Crystal record: Cs2Cd2F4BrCl (I4mm)

This crystal was modelled from RbCdF2Cl (P4mm; itself a constructed crystal) by replacing 50% of the Cl by Br in an ordered pattern, then replacing Rb by Cs.

Method
Our DFT code relaxed the cell in r2SCAN, with our DFT code's soft PAW datasets, plane waves to 500 eV, Gaussian smearing of 0.02 eV. That geometry also served for the hybrid HSE06 (VASP). A copy was also relaxed with PBEsol (our DFT code).

Computing times, on virtual CPUs of a shared AMD EPYC server
Method | k-points | One run
r2SCAN (our DFT code) | 4×4×4 | 49 s on 1 CPU
PBEsol (our DFT code) | 4×4×4 | 32 s on 1 CPU
r2SCAN+D4 (our DFT code) | 4×4×4 | 32 s on 1 CPU
Hartree-Fock (VASP) | 2×2×2 | not given
HSE06 (VASP) | 2×2×2 | not given
HSE06+BSE (VASP) | 4×4×4 | not given
One run is the wall time to compute the 10-atom cell from scratch, at fixed geometry with those k-points, plus any analysis of its bands, orbitals and charges, which differs between methods. The time of a method with +BSE in its name includes its semilocal bands and screening, but not the run whose gap it borrows.

The formation energy's elemental references include the Br2 molecule.

Structure
data_Cs2Cd2F4BrCl
_symmetry_space_group_name_H-M 'I4mm'
_symmetry_Int_Tables_number 107
_cell_length_a 5.997
_cell_length_b 5.997
_cell_length_c 14.422
_cell_angle_alpha 90
_cell_angle_beta 90
_cell_angle_gamma 90
loop_
_atom_site_label
_atom_site_fract_x
_atom_site_fract_y
_atom_site_fract_z
F1 0.2513 0.2513 0.1485
Br1 0 0 0.3734
Cl1 0 0 0.8732
Cs1 0 0.5 0.0043
Cd1 0 0 0.1951
Cd2 0 0 0.7017

Properties
Property | r2SCAN | HSE06 | PBEsol
Band gap (eV) | 3.58 | 4.47 | 2.98
Formation energy (eV/atom) | −2.302 | n/a | −2.060
Volume per atom (Å³) | 25.94 | n/a | 25.34
Mean static permittivity | 5.4 | n/a | 5.9
Bulk modulus (GPa) | n/a | n/a | 33
Harmonic-mean electron mass (m_e) | 0.451 | n/a | 0.423

In r2SCAN the gap is nearly direct; the valence edge is mainly Br p and Cl p. Hartree-Fock typically makes a semiconductor's gap 5.9 eV too wide. Hartree-Fock in the program VASP disagrees on the band gap, giving 11.75 eV. Excitons were added by the Bethe-Salpeter equation (HSE06+BSE, in VASP), on PBEsol bands moved rigidly to the gap of HSE06. In tests, such excitons' binding energies lay up to 35% above those of published calculations. The ions are held still. In a polar crystal their screening weakens the real binding, at times severalfold if it is well under 1 eV. The equation's k-mesh and limited bands can put its refractive index 5% off, or 10% near the absorption edge. HSE06's gap is often 1 to 3 eV too narrow in a wide-gap crystal, and about 1 eV in a thin film, which puts the excitons too low by as much, and an index up to 15% too high. In HSE06+BSE, the lowest direct exciton's binding energy is 0.87 eV, the lowest bright exciton's energy is 3.62 eV and the mean refractive index at 589 nm is 1.74. The binding energy counts from the smallest direct gap, and that exciton is bright.

Stability
At 0 K, r2SCAN finds no imaginary vibration at the zone centre.